Relaxed structures from a DFT study of interstitial As at the Σ13 (510)[001] symmetric tilt grain boundary in diamond-cubic Si

They can include metastable forms and reference structures, such as a clean host or a free molecule. Learned potentials proposed many of the starting structures, and made any amorphous part.

A periodic cell (Si216), relaxed in r2SCAN:
216
Lattice="16.3327 0 0 0 16.3327 0 0 0 16.3327" pbc="T T T"
Si 2.719 0.004 0.001
Si 8.163 0.004 0.001
Si 13.607 0.004 0.001
Si 5.441 2.727 0
Si 10.885 2.726 0.001
Si 16.33 2.726 0.001
Si 2.719 5.449 0
Si 8.164 5.449 0
Si 13.607 5.448 0.001
Si 5.441 8.171 0
Si 10.885 8.17 0.001
Si 16.329 8.17 0.001
Si 2.719 10.893 0.001
Si 8.163 10.893 0.001
Si 13.607 10.892 0.001
Si 5.441 13.615 0.001
Si 10.885 13.615 0.001
Si 16.329 13.615 0.001
Si 4.08 1.366 1.361
Si 9.524 1.365 1.362
Si 14.969 1.365 1.362
Si 1.358 4.088 1.361
Si 6.803 4.088 1.361
Si 12.246 4.087 1.362
Si 4.08 6.81 1.361
Si 9.524 6.809 1.362
Si 14.969 6.809 1.362
Si 1.358 9.532 1.362
Si 6.802 9.532 1.362
Si 12.246 9.531 1.362
Si 4.08 12.254 1.362
Si 9.524 12.254 1.362
Si 14.968 12.254 1.362
Si 1.358 14.976 1.362
Si 6.802 14.976 1.362
Si 12.246 14.976 1.362
Si 5.441 0.005 2.723
Si 10.885 0.004 2.723
Si 16.33 0.005 2.723
Si 2.72 2.727 2.723
Si 8.163 2.727 2.722
Si 13.608 2.726 2.723
Si 5.442 5.45 2.721
Si 10.886 5.448 2.723
Si 16.33 5.448 2.723
Si 2.719 8.171 2.722
Si 8.164 8.171 2.723
Si 13.607 8.17 2.723
Si 5.441 10.893 2.723
Si 10.885 10.893 2.723
Si 16.329 10.893 2.723
Si 2.719 13.615 2.723
Si 8.163 13.615 2.723
Si 13.607 13.615 2.723
Si 1.358 1.366 4.084
Si 6.802 1.366 4.084
Si 12.246 1.365 4.084
Si 4.081 4.089 4.082
Si 9.524 4.087 4.084
Si 14.969 4.087 4.084
Si 1.358 6.81 4.084
Si 6.803 6.81 4.083
Si 12.246 6.809 4.084
Si 4.08 9.532 4.084
Si 9.524 9.532 4.084
Si 14.968 9.531 4.084
Si 1.357 12.254 4.084
Si 6.802 12.254 4.084
Si 12.246 12.254 4.084
Si 4.08 14.976 4.084
Si 9.524 14.976 4.084
Si 14.969 14.976 4.084
Si 2.719 0.004 5.445
Si 8.163 0.004 5.445
Si 13.607 0.004 5.445
Si 5.441 2.727 5.444
Si 10.886 2.726 5.445
Si 16.33 2.726 5.445
Si 2.72 5.449 5.444
Si 8.163 5.449 5.444
Si 13.608 5.448 5.445
Si 5.441 8.171 5.445
Si 10.885 8.17 5.445
Si 16.33 8.171 5.445
Si 2.719 10.893 5.445
Si 8.163 10.893 5.445
Si 13.607 10.892 5.445
Si 5.441 13.615 5.445
Si 10.885 13.615 5.445
Si 16.329 13.615 5.445
Si 4.08 1.366 6.805
Si 9.524 1.365 6.806
Si 14.969 1.365 6.806
Si 1.358 4.088 6.805
Si 6.802 4.088 6.806
Si 12.246 4.087 6.806
Si 4.08 6.81 6.806
Si 9.524 6.809 6.806
Si 14.969 6.809 6.806
Si 1.358 9.532 6.806
Si 6.802 9.532 6.806
Si 12.246 9.531 6.806
Si 4.08 12.254 6.806
Si 9.524 12.254 6.806
Si 14.968 12.254 6.806
Si 1.358 14.976 6.806
Si 6.802 14.976 6.806
Si 12.246 14.975 6.806
Si 5.441 0.005 8.166
Si 10.885 0.004 8.167
Si 16.329 0.004 8.167
Si 2.719 2.726 8.167
Si 8.163 2.726 8.167
Si 13.607 2.726 8.168
Si 5.441 5.448 8.167
Si 10.885 5.448 8.167
Si 16.33 5.448 8.166
Si 2.719 8.171 8.167
Si 8.163 8.17 8.167
Si 13.607 8.17 8.167
Si 5.441 10.893 8.167
Si 10.885 10.892 8.167
Si 16.329 10.893 8.167
Si 2.719 13.615 8.167
Si 8.163 13.615 8.167
Si 13.607 13.614 8.168
Si 1.358 1.365 9.528
Si 6.802 1.365 9.528
Si 12.246 1.365 9.528
Si 4.08 4.087 9.528
Si 9.524 4.087 9.528
Si 14.969 4.087 9.528
Si 1.358 6.809 9.528
Si 6.802 6.809 9.528
Si 12.246 6.809 9.528
Si 4.08 9.531 9.528
Si 9.524 9.531 9.528
Si 14.968 9.531 9.528
Si 1.358 12.254 9.528
Si 6.802 12.254 9.528
Si 12.246 12.253 9.529
Si 4.08 14.976 9.528
Si 9.524 14.975 9.528
Si 14.968 14.975 9.529
Si 2.719 0.004 10.889
Si 8.163 0.004 10.889
Si 13.607 0.003 10.89
Si 5.441 2.726 10.889
Si 10.885 2.726 10.889
Si 16.329 2.726 10.889
Si 2.719 5.448 10.889
Si 8.163 5.448 10.889
Si 13.607 5.448 10.889
Si 5.441 8.17 10.889
Si 10.885 8.17 10.889
Si 16.329 8.17 10.889
Si 2.719 10.892 10.889
Si 8.163 10.892 10.889
Si 13.607 10.892 10.89
Si 5.441 13.615 10.889
Si 10.885 13.614 10.89
Si 16.329 13.614 10.89
Si 4.08 1.365 12.25
Si 1.357 4.087 12.25
Si 6.802 4.087 12.25
Si 4.079 6.809 12.25
Si 4.08 12.254 12.25
Si 9.524 1.365 12.25
Si 14.968 1.365 12.25
Si 12.246 4.087 12.25
Si 9.524 6.809 12.25
Si 14.968 6.809 12.25
Si 1.358 9.531 12.25
Si 6.802 9.531 12.25
Si 12.246 9.531 12.251
Si 9.524 12.253 12.251
Si 14.968 12.253 12.251
Si 1.358 14.976 12.25
Si 6.802 14.976 12.25
Si 12.246 14.975 12.251
Si 5.441 0.004 13.611
Si 10.885 0.004 13.611
Si 16.329 0.004 13.611
Si 2.719 2.726 13.611
Si 8.163 2.726 13.611
Si 13.607 2.726 13.611
Si 5.441 5.448 13.611
Si 10.886 5.448 13.611
Si 16.329 5.448 13.611
Si 2.719 8.17 13.611
Si 8.163 8.17 13.611
Si 13.607 8.17 13.612
Si 5.441 10.893 13.611
Si 10.885 10.892 13.612
Si 16.329 10.892 13.612
Si 2.719 13.615 13.611
Si 8.163 13.615 13.612
Si 13.607 13.614 13.612
Si 1.358 1.365 14.972
Si 6.802 1.365 14.972
Si 12.246 1.365 14.973
Si 4.08 4.087 14.972
Si 9.524 4.087 14.972
Si 14.969 4.087 14.972
Si 1.358 6.809 14.972
Si 6.802 6.809 14.972
Si 12.246 6.809 14.973
Si 4.08 9.532 14.972
Si 9.524 9.531 14.973
Si 14.968 9.531 14.973
Si 1.358 12.254 14.973
Si 6.802 12.254 14.973
Si 12.246 12.253 14.973
Si 4.08 14.976 14.972
Si 9.524 14.976 14.973
Si 14.968 14.975 14.973

A periodic cell (AsSi232, net moment 1 μB), relaxed in r2SCAN:
233
Lattice="10.8885 0 0 5.4442 13.8801 0 0 0 31.4618" pbc="T T T"
Si 4.972 6.495 0.24
Si 10.415 6.496 0.241
Si 5.724 10.215 0.305
Si 11.168 10.213 0.303
Si 3.952 8.604 0.534
Si 9.395 8.606 0.535
Si 5.838 2.36 1.03
Si 11.281 2.358 1.031
Si 3.223 5.031 0.958
Si 8.667 5.031 0.96
Si 6.903 6.372 1.754
Si 12.348 6.373 1.752
Si 7.943 12.98 2.01
Si 13.386 12.98 2.01
Si 6.251 11.26 2.325
Si 11.692 11.259 2.325
Si 4.483 3.765 2.426
Si 9.926 3.762 2.429
Si 8.339 8.09 2.626
Si 13.786 8.087 2.627
Si 1.524 1.107 2.762
Si 6.967 1.107 2.761
Si 9.82 12.348 3.333
Si 15.269 12.35 3.327
Si 5.752 5.369 3.505
Si 11.197 5.369 3.501
Si 12.625 9.738 3.845
Si 3.001 2.638 3.858
Si 8.444 2.636 3.863
Si 7.178 9.737 3.851
Si 4.319 7.052 4.309
Si 9.762 7.053 4.301
Si 0.205 0.123 4.426
Si 5.65 0.12 4.424
Si 1.718 4.293 4.989
Si 7.159 4.288 4.994
Si 8.556 11.246 4.993
Si 14.013 11.243 4.98
Si 5.742 8.636 5.383
Si 11.185 8.639 5.371
Si 4.334 1.669 5.539
Si 9.782 1.672 5.545
Si 12.572 12.879 5.933
Si 3.033 5.967 5.973
Si 8.479 5.967 5.964
Si 7.105 12.882 5.953
Si 5.747 3.254 6.576
Si 11.197 3.264 6.572
Si 4.457 10.2 6.579
Si 9.903 10.197 6.575
Si 7.093 7.552 7.017
Si 12.535 7.565 7.009
Si 3.006 0.564 7.101
Si 8.453 0.562 7.104
Si 4.388 4.906 7.57
Si 9.841 4.925 7.561
Si 5.784 11.835 7.614
Si 11.264 11.824 7.583
Si 8.507 9.112 8.122
Si 13.95 9.115 8.123
Si 1.674 2.173 8.163
Si 7.126 2.171 8.164
Si 5.73 6.496 8.636
Si 11.173 6.526 8.63
Si 9.876 13.393 8.663
Si 15.264 13.397 8.72
Si 8.484 3.835 9.146
Si 3.033 3.823 9.17
Si 7.191 10.752 9.153
Si 12.632 10.75 9.165
Si 5.777 1.107 9.761
Si 11.214 1.107 9.757
Si 4.391 8.062 9.776
Si 9.832 8.082 9.795
Si 7.071 5.405 10.21
Si 12.507 5.422 10.194
Si 8.57 12.296 10.275
Si 13.926 12.312 10.36
Si 4.478 2.801 10.738
Si 9.889 2.8 10.726
Si 5.844 9.689 10.734
Si 11.294 9.707 10.765
Si 1.753 0.009 11.303
Si 2.949 6.955 11.326
Si 8.379 6.958 11.327
Si 7.044 0.001 11.435
Si 5.764 4.425 11.915
Si 11.18 4.451 11.877
Si 4.492 11.212 11.873
Si 9.924 11.227 11.903
Si 3.065 1.738 12.214
Si 8.465 1.702 12.192
Si 7.11 8.62 12.417
Si 12.566 8.61 12.423
Si 5.915 12.765 12.935
Si 4.293 6.008 12.999
Si 9.697 5.967 12.991
Si 11.061 12.885 13.141
Si 1.892 3.436 13.276
Si 7.24 3.277 13.379
Si 8.987 9.698 13.422
Si 14.421 9.74 13.441
Si 10.104 0.748 13.488
Si 10.677 7.974 13.747
Si 5.238 8.022 13.762
Si 4.17 0.719 13.975
Si 11.543 2.129 14.683
Si 8.572 4.716 14.74
Si 5.851 2.11 14.819
Si 3.14 4.817 14.751
Si 6.715 12.324 15.176
Si 11.985 12.301 15.283
Si 2.272 0.574 15.49
Si 8.429 10.69 15.464
Si 13.837 10.764 15.47
As 9.531 0.299 15.649
Si 7.226 0.569 15.908
Si 10.434 3.742 16.007
Si 5.739 7.521 15.982
Si 11.168 7.524 15.98
Si 4.968 3.857 16.072
Si 6.78 5.418 16.276
Si 12.186 5.409 16.274
Si 7.462 8.984 16.72
Si 12.926 8.984 16.693
Si 4.828 11.745 16.719
Si 10.259 11.585 16.803
Si 3.803 7.646 17.494
Si 9.242 7.653 17.505
Si 2.758 1.036 17.731
Si 8.04 1.024 18.007
Si 9.839 2.716 18.057
Si 4.44 2.773 18.09
Si 11.673 10.23 18.193
Si 6.207 10.293 18.159
Si 2.357 5.935 18.374
Si 7.813 5.936 18.38
Si 9.173 12.911 18.515
Si 14.576 12.877 18.581
Si 0.86 1.656 19.056
Si 4.957 8.665 19.238
Si 6.237 1.734 19.284
Si 10.397 8.634 19.265
Si 3.508 4.288 19.609
Si 8.982 4.285 19.591
Si 7.7 11.382 19.617
Si 13.127 11.347 19.665
Si 6.386 6.978 20.054
Si 11.837 6.962 20.07
Si 10.498 0.01 20.191
Si 10.452 13.878 20.236
Si 2.132 2.758 20.731
Si 8.996 9.732 20.748
Si 7.61 2.828 20.825
Si 14.446 9.71 20.763
Si 4.971 5.382 21.134
Si 10.418 5.372 21.136
Si 11.807 12.346 21.331
Si 6.38 12.351 21.311
Si 3.572 1.137 21.742
Si 9.055 1.148 21.728
Si 13.131 8.039 21.738
Si 7.683 8.052 21.725
Si 11.706 3.812 22.336
Si 4.974 10.755 22.335
Si 10.405 10.751 22.347
Si 6.261 3.861 22.39
Si 3.633 6.454 22.779
Si 9.076 6.463 22.772
Si 7.699 13.45 22.894
Si 13.163 13.456 22.874
Si 6.34 9.109 23.333
Si 11.783 9.108 23.335
Si 4.941 2.185 23.376
Si 10.388 2.182 23.387
Si 2.227 4.889 23.88
Si 7.672 4.925 23.918
Si 9.053 11.851 23.938
Si 14.505 11.852 23.927
Si 5.007 7.504 24.392
Si 10.451 7.502 24.389
Si 0.902 0.622 24.506
Si 6.356 0.626 24.488
Si 3.552 3.261 24.928
Si 8.994 3.269 24.929
Si 7.701 10.196 24.93
Si 13.149 10.2 24.924
Si 11.793 5.94 25.54
Si 10.418 12.908 25.529
Si 15.854 12.904 25.536
Si 6.347 5.959 25.569
Si 3.676 8.612 25.953
Si 9.123 8.61 25.954
Si 2.267 1.701 26.129
Si 7.709 1.704 26.123
Si 4.899 4.311 26.511
Si 10.345 4.31 26.512
Si 6.29 11.23 26.51
Si 11.739 11.233 26.506
Si 7.81 7.073 27.087
Si 13.251 7.062 27.069
Si 3.69 0.112 27.195
Si 9.128 0.114 27.197
Si 5.009 9.576 27.64
Si 10.456 9.579 27.636
Si 6.274 2.801 27.654
Si 11.72 2.801 27.657
Si 7.701 12.31 27.997
Si 13.142 12.31 28
Si 3.635 5.413 28.168
Si 9.082 5.413 28.17
Si 11.933 8.048 28.735
Si 6.488 8.053 28.746
Si 5.113 1.15 28.874
Si 10.556 1.15 28.873
Si 8.972 10.704 29.071
Si 14.415 10.704 29.072
Si 1.764 4.322 29.177
Si 7.209 4.322 29.174
Si 5.515 6.043 29.49
Si 10.959 6.043 29.491
Si 6.55 13.313 29.747
Si 11.993 13.314 29.749
Si 7.617 9.304 30.472
Si 13.062 9.299 30.468
Si 4.787 11.971 30.541
Si 10.231 11.971 30.541
Si 4.058 1.664 30.966
Si 9.502 1.664 30.966
Si 2.286 3.273 31.197
Si 7.731 3.274 31.196
Si 8.482 13.434 31.259
Si 13.926 13.435 31.259

A periodic cell (AsSi232, net moment 1 μB), relaxed in r2SCAN:
233
Lattice="10.8885 0 0 5.4442 13.8801 0 0 0 31.4618" pbc="T T T"
Si 5.01 6.497 0.234
Si 10.455 6.494 0.238
Si 5.761 10.213 0.3
Si 11.206 10.213 0.297
Si 3.988 8.604 0.534
Si 9.434 8.604 0.531
Si 5.873 2.358 1.027
Si 11.318 2.36 1.026
Si 3.261 5.031 0.954
Si 8.705 5.03 0.956
Si 6.94 6.375 1.743
Si 12.384 6.368 1.751
Si 7.975 12.978 2.006
Si 13.418 12.976 2.005
Si 6.28 11.258 2.322
Si 11.724 11.256 2.319
Si 4.517 3.762 2.423
Si 9.962 3.76 2.425
Si 8.377 8.086 2.624
Si 13.819 8.084 2.627
Si 1.555 1.105 2.755
Si 7 1.102 2.759
Si 9.854 12.344 3.327
Si 15.293 12.343 3.329
Si 5.788 5.372 3.49
Si 11.232 5.365 3.502
Si 7.21 9.733 3.841
Si 12.65 9.731 3.841
Si 3.03 2.635 3.855
Si 8.477 2.631 3.857
Si 4.351 7.043 4.308
Si 9.797 7.045 4.305
Si 0.234 0.117 4.416
Si 5.678 0.118 4.423
Si 1.746 4.282 4.994
Si 7.193 4.293 4.975
Si 8.592 11.237 4.981
Si 14.022 11.241 4.984
Si 5.772 8.634 5.371
Si 11.22 8.629 5.376
Si 4.361 1.667 5.536
Si 9.809 1.66 5.541
Si 7.141 12.872 5.933
Si 3.068 5.952 5.977
Si 8.511 5.957 5.968
Si 12.578 12.876 5.953
Si 5.777 3.267 6.547
Si 11.221 3.249 6.575
Si 4.475 10.19 6.565
Si 9.931 10.189 6.571
Si 12.572 7.548 7.011
Si 7.125 7.553 7.003
Si 3.027 0.556 7.093
Si 8.48 0.555 7.106
Si 4.421 4.896 7.583
Si 9.864 4.901 7.572
Si 5.812 11.822 7.578
Si 11.253 11.825 7.609
Si 7.146 2.187 8.125
Si 8.542 9.103 8.119
Si 13.981 9.106 8.124
Si 1.697 2.155 8.166
Si 5.761 6.511 8.621
Si 11.212 6.496 8.628
Si 9.836 13.386 8.703
Si 15.323 13.386 8.703
Si 7.191 10.731 9.125
Si 3.062 3.788 9.18
Si 8.504 3.814 9.169
Si 12.656 10.745 9.154
Si 5.785 1.126 9.694
Si 11.242 1.106 9.777
Si 4.426 8.066 9.787
Si 9.882 8.063 9.779
Si 7.098 5.418 10.186
Si 12.544 5.387 10.195
Si 8.45 12.306 10.309
Si 13.999 12.282 10.323
Si 4.47 2.739 10.768
Si 9.934 2.79 10.755
Si 5.894 9.687 10.752
Si 11.328 9.7 10.756
Si 7.176 0.081 11.264
Si 2.974 6.931 11.307
Si 8.448 6.94 11.315
Si 1.631 0.01 11.447
Si 5.761 4.419 11.843
Si 9.9 11.238 11.812
Si 11.239 4.415 11.897
Si 4.518 11.19 11.903
Si 3.122 1.617 12.307
Si 8.53 1.723 12.252
Si 7.203 8.608 12.407
Si 12.615 8.592 12.419
Si 11.197 12.922 12.81
Si 4.291 5.915 12.963
Si 9.765 5.969 12.998
Si 5.645 12.86 13.133
Si 1.816 3.25 13.343
Si 7.269 3.368 13.288
Si 14.587 9.56 13.382
Si 9.057 9.747 13.447
Si 5.352 7.874 13.706
Si 10.724 7.992 13.739
Si 9.623 0.674 14.02
Si 4.341 0.629 14.137
As 12.029 11.258 14.318
Si 3.143 4.707 14.727
Si 8.6 4.745 14.733
Si 11.389 2.034 14.827
Si 6.008 2.161 14.773
Si 6.704 12.384 15.234
Si 14.095 10.63 15.373
Si 8.444 10.761 15.488
Si 2.27 0.608 15.558
Si 7.692 0.707 15.591
Si 11.316 13.064 15.622
Si 5.028 3.838 16.048
Si 10.476 3.818 16.039
Si 5.784 7.525 15.969
Si 11.238 7.542 15.961
Si 6.821 5.428 16.288
Si 12.254 5.427 16.256
Si 7.518 8.999 16.7
Si 12.976 9.032 16.67
Si 4.941 11.71 16.767
Si 10.126 11.677 17.052
Si 3.845 7.671 17.491
Si 9.307 7.675 17.486
Si 2.788 1.052 17.784
Si 8.268 1.09 17.793
Si 4.509 2.76 18.067
Si 9.965 2.802 18.088
Si 6.268 10.274 18.181
Si 11.737 10.304 18.169
Si 2.416 5.943 18.359
Si 7.876 5.956 18.377
Si 14.675 12.941 18.506
Si 9.074 12.935 18.708
Si 0.934 1.708 19.106
Si 6.372 1.681 19.102
Si 5.002 8.662 19.246
Si 10.466 8.678 19.236
Si 3.591 4.298 19.587
Si 9.027 4.31 19.612
Si 13.213 11.408 19.622
Si 7.666 11.37 19.727
Si 6.45 6.989 20.056
Si 11.888 6.983 20.05
Si 5.101 0.04 20.229
Si 10.555 0.036 20.183
Si 14.494 9.745 20.748
Si 2.222 2.797 20.755
Si 7.651 2.789 20.752
Si 9.057 9.736 20.755
Si 5.032 5.394 21.123
Si 10.474 5.397 21.137
Si 11.881 12.366 21.313
Si 6.367 12.367 21.373
Si 3.662 1.169 21.745
Si 9.105 1.156 21.713
Si 7.743 8.059 21.729
Si 13.179 8.064 21.72
Si 6.315 3.838 22.34
Si 11.766 3.84 22.339
Si 10.472 10.769 22.335
Si 4.986 10.76 22.37
Si 3.686 6.473 22.762
Si 9.128 6.469 22.776
Si 7.765 13.471 22.882
Si 13.217 13.47 22.875
Si 6.39 9.121 23.331
Si 11.833 9.118 23.329
Si 4.998 2.204 23.392
Si 10.445 2.195 23.37
Si 2.28 4.916 23.882
Si 7.722 4.909 23.884
Si 9.11 11.864 23.926
Si 14.53 11.86 23.952
Si 5.057 7.512 24.383
Si 10.5 7.514 24.388
Si 0.96 0.638 24.495
Si 6.408 0.636 24.49
Si 3.599 3.281 24.93
Si 9.047 3.271 24.918
Si 7.755 10.21 24.922
Si 13.183 10.204 24.937
Si 6.396 5.952 25.543
Si 11.842 5.954 25.542
Si 10.466 12.917 25.526
Si 15.909 12.916 25.531
Si 3.725 8.616 25.948
Si 9.168 8.619 25.951
Si 2.314 1.715 26.126
Si 7.762 1.711 26.122
Si 4.947 4.321 26.511
Si 10.392 4.318 26.503
Si 6.34 11.24 26.503
Si 11.774 11.237 26.513
Si 7.854 7.072 27.069
Si 13.299 7.071 27.071
Si 3.735 0.121 27.19
Si 9.179 0.119 27.195
Si 5.057 9.584 27.632
Si 10.494 9.583 27.64
Si 6.321 2.806 27.651
Si 11.763 2.808 27.653
Si 7.746 12.318 27.994
Si 13.188 12.315 27.995
Si 3.68 5.419 28.167
Si 9.125 5.417 28.162
Si 6.532 8.055 28.733
Si 11.975 8.054 28.734
Si 5.158 1.155 28.87
Si 10.6 1.155 28.872
Si 9.01 10.708 29.071
Si 14.459 10.707 29.067
Si 1.808 4.328 29.173
Si 7.253 4.327 29.172
Si 5.559 6.048 29.486
Si 11.002 6.047 29.487
Si 6.592 13.317 29.744
Si 12.036 13.316 29.745
Si 7.656 9.303 30.468
Si 13.103 9.303 30.465
Si 4.829 11.973 30.537
Si 10.272 11.974 30.538
Si 4.097 1.665 30.961
Si 9.541 1.665 30.963
Si 2.325 3.274 31.192
Si 7.768 3.273 31.192
Si 8.522 13.435 31.257
Si 13.966 13.434 31.257

A periodic cell (AsSi232, net moment 1 μB), relaxed in r2SCAN:
233
Lattice="10.8885 0 0 5.4442 13.8801 0 0 0 31.4618" pbc="T T T"
Si 5.035 6.433 0.221
Si 10.481 6.431 0.221
Si 5.789 10.15 0.283
Si 11.233 10.151 0.285
Si 4.015 8.542 0.515
Si 9.461 8.541 0.514
Si 3.287 4.967 0.94
Si 8.731 4.968 0.938
Si 5.901 2.295 1.012
Si 11.346 2.297 1.01
Si 6.968 6.31 1.732
Si 12.411 6.309 1.734
Si 8.006 12.917 1.99
Si 13.451 12.917 1.99
Si 6.312 11.197 2.304
Si 11.759 11.197 2.305
Si 4.546 3.699 2.409
Si 9.991 3.702 2.406
Si 8.405 8.024 2.607
Si 13.848 8.027 2.606
Si 1.587 1.044 2.741
Si 7.032 1.044 2.742
Si 9.889 12.287 3.306
Si 15.328 12.285 3.313
Si 5.816 5.307 3.481
Si 11.26 5.306 3.485
Si 3.063 2.573 3.843
Si 8.509 2.576 3.838
Si 7.245 9.675 3.825
Si 12.686 9.674 3.831
Si 4.382 6.99 4.281
Si 9.827 6.989 4.289
Si 0.27 0.057 4.404
Si 5.713 0.06 4.406
Si 1.779 4.226 4.974
Si 7.226 4.23 4.969
Si 8.632 11.18 4.959
Si 14.064 11.184 4.973
Si 5.805 8.576 5.351
Si 11.25 8.574 5.363
Si 4.402 1.609 5.525
Si 9.842 1.607 5.519
Si 3.098 5.905 5.944
Si 7.192 12.816 5.913
Si 12.614 12.819 5.934
Si 8.541 5.904 5.953
Si 5.816 3.202 6.552
Si 11.255 3.191 6.556
Si 4.523 10.136 6.555
Si 9.965 10.138 6.559
Si 7.155 7.503 6.989
Si 12.602 7.49 6.997
Si 3.072 0.5 7.084
Si 8.514 0.502 7.081
Si 9.896 4.844 7.55
Si 4.461 4.863 7.541
Si 5.883 11.762 7.563
Si 11.292 11.773 7.594
Si 1.745 2.109 8.144
Si 7.182 2.111 8.143
Si 8.57 9.053 8.103
Si 14.015 9.05 8.102
Si 11.238 6.434 8.616
Si 5.792 6.464 8.61
Si 15.385 13.332 8.643
Si 9.884 13.335 8.7
Si 3.103 3.773 9.126
Si 7.252 10.689 9.145
Si 12.699 10.691 9.133
Si 8.541 3.762 9.15
Si 5.832 1.046 9.737
Si 11.285 1.046 9.741
Si 4.452 8.021 9.775
Si 9.899 8.001 9.755
Si 12.578 5.343 10.19
Si 7.127 5.36 10.174
Si 14.079 12.235 10.255
Si 8.546 12.251 10.339
Si 4.507 2.739 10.706
Si 9.985 2.74 10.718
Si 5.914 9.646 10.744
Si 11.352 9.627 10.714
Si 2.998 6.897 11.307
Si 8.457 6.894 11.306
Si 12.705 13.828 11.283
Si 7.108 13.82 11.415
Si 5.798 4.39 11.857
Si 11.271 4.364 11.895
Si 4.544 11.166 11.883
Si 9.999 11.15 11.852
Si 3.084 1.641 12.173
Si 8.572 1.677 12.194
Si 7.187 8.549 12.403
Si 12.618 8.558 12.397
Si 11.424 12.701 12.915
Si 4.317 5.906 12.971
Si 9.801 5.946 12.98
Si 5.68 12.824 13.121
Si 7.396 3.374 13.257
Si 1.859 3.216 13.359
Si 14.495 9.637 13.402
Si 9.041 9.679 13.421
Si 4.723 0.684 13.466
Si 5.297 7.913 13.726
Si 10.747 7.96 13.742
Si 9.677 0.659 13.955
Si 6.16 2.065 14.665
Si 3.19 4.656 14.719
Si 8.646 4.755 14.731
Si 11.357 2.05 14.8
Si 12.224 12.262 15.156
Si 6.604 12.241 15.263
Si 13.938 10.629 15.444
Si 8.457 10.705 15.45
Si 7.78 0.513 15.471
As 4.147 0.231 15.626
Si 1.844 0.509 15.888
Si 5.052 3.68 15.987
Si 5.788 7.464 15.96
Si 11.248 7.46 15.961
Si 10.475 3.798 16.052
Si 6.805 5.349 16.254
Si 12.287 5.357 16.256
Si 7.547 8.925 16.673
Si 12.972 8.924 16.7
Si 10.337 11.688 16.698
Si 4.88 11.523 16.784
Si 3.862 7.591 17.485
Si 9.312 7.585 17.474
Si 8.266 0.975 17.712
Si 2.66 0.962 17.987
Si 4.459 2.654 18.037
Si 9.949 2.712 18.07
Si 11.715 10.233 18.138
Si 6.295 10.169 18.173
Si 2.433 5.874 18.36
Si 7.866 5.874 18.354
Si 14.682 12.849 18.495
Si 9.196 12.816 18.562
Si 6.368 1.594 19.037
Si 5.018 8.572 19.244
Si 10.466 8.604 19.218
Si 0.856 1.672 19.263
Si 3.602 4.223 19.571
Si 9.016 4.227 19.589
Si 7.748 11.285 19.646
Si 13.209 11.32 19.597
Si 11.895 6.916 20.034
Si 6.457 6.899 20.05
Si 10.563 13.828 20.172
Si 15.96 13.816 20.216
Si 7.641 2.696 20.711
Si 9.066 9.648 20.743
Si 14.505 9.67 20.728
Si 2.23 2.766 20.805
Si 5.038 5.31 21.116
Si 10.48 5.321 21.114
Si 6.427 12.284 21.311
Si 11.89 12.289 21.292
Si 3.675 1.085 21.708
Si 9.081 1.074 21.722
Si 7.751 7.977 21.718
Si 13.192 7.99 21.704
Si 6.326 3.75 22.316
Si 5.026 10.688 22.327
Si 10.484 10.692 22.316
Si 11.769 3.799 22.369
Si 3.696 6.4 22.751
Si 9.142 6.391 22.759
Si 7.784 13.393 22.854
Si 13.209 13.387 22.875
Si 6.403 9.045 23.315
Si 11.849 9.045 23.313
Si 5.009 2.119 23.367
Si 10.45 2.123 23.356
Si 7.736 4.826 23.861
Si 2.292 4.862 23.897
Si 9.126 11.789 23.907
Si 14.562 11.787 23.918
Si 5.071 7.439 24.368
Si 10.515 7.441 24.371
Si 0.976 0.563 24.468
Si 6.411 0.559 24.487
Si 3.614 3.206 24.909
Si 9.06 3.199 24.908
Si 7.769 10.137 24.904
Si 13.211 10.133 24.91
Si 6.413 5.876 25.52
Si 11.856 5.896 25.549
Si 5.039 12.845 25.509
Si 10.475 12.84 25.516
Si 3.743 8.546 25.934
Si 9.185 8.548 25.933
Si 2.329 1.64 26.104
Si 7.776 1.638 26.11
Si 4.965 4.247 26.491
Si 10.408 4.248 26.492
Si 6.359 11.17 26.486
Si 11.8 11.166 26.49
Si 7.871 6.999 27.049
Si 13.319 7.009 27.067
Si 9.199 0.049 27.176
Si 3.749 0.05 27.177
Si 6.34 2.738 27.637
Si 11.783 2.738 27.634
Si 5.077 9.515 27.616
Si 10.518 9.513 27.62
Si 7.763 12.247 27.98
Si 13.21 12.246 27.977
Si 3.702 5.349 28.15
Si 9.144 5.349 28.149
Si 6.553 7.985 28.715
Si 11.996 7.99 28.726
Si 5.177 1.086 28.853
Si 10.622 1.086 28.854
Si 9.036 10.641 29.052
Si 14.481 10.64 29.051
Si 1.829 4.258 29.154
Si 7.273 4.259 29.157
Si 5.579 5.979 29.472
Si 11.024 5.979 29.47
Si 12.059 13.25 29.727
Si 6.613 13.25 29.729
Si 7.682 9.236 30.448
Si 13.126 9.241 30.452
Si 4.851 11.907 30.521
Si 10.296 11.908 30.521
Si 4.122 1.601 30.946
Si 9.567 1.601 30.946
Si 2.351 3.211 31.176
Si 7.795 3.209 31.177
Si 8.546 13.371 31.239
Si 13.991 13.371 31.239
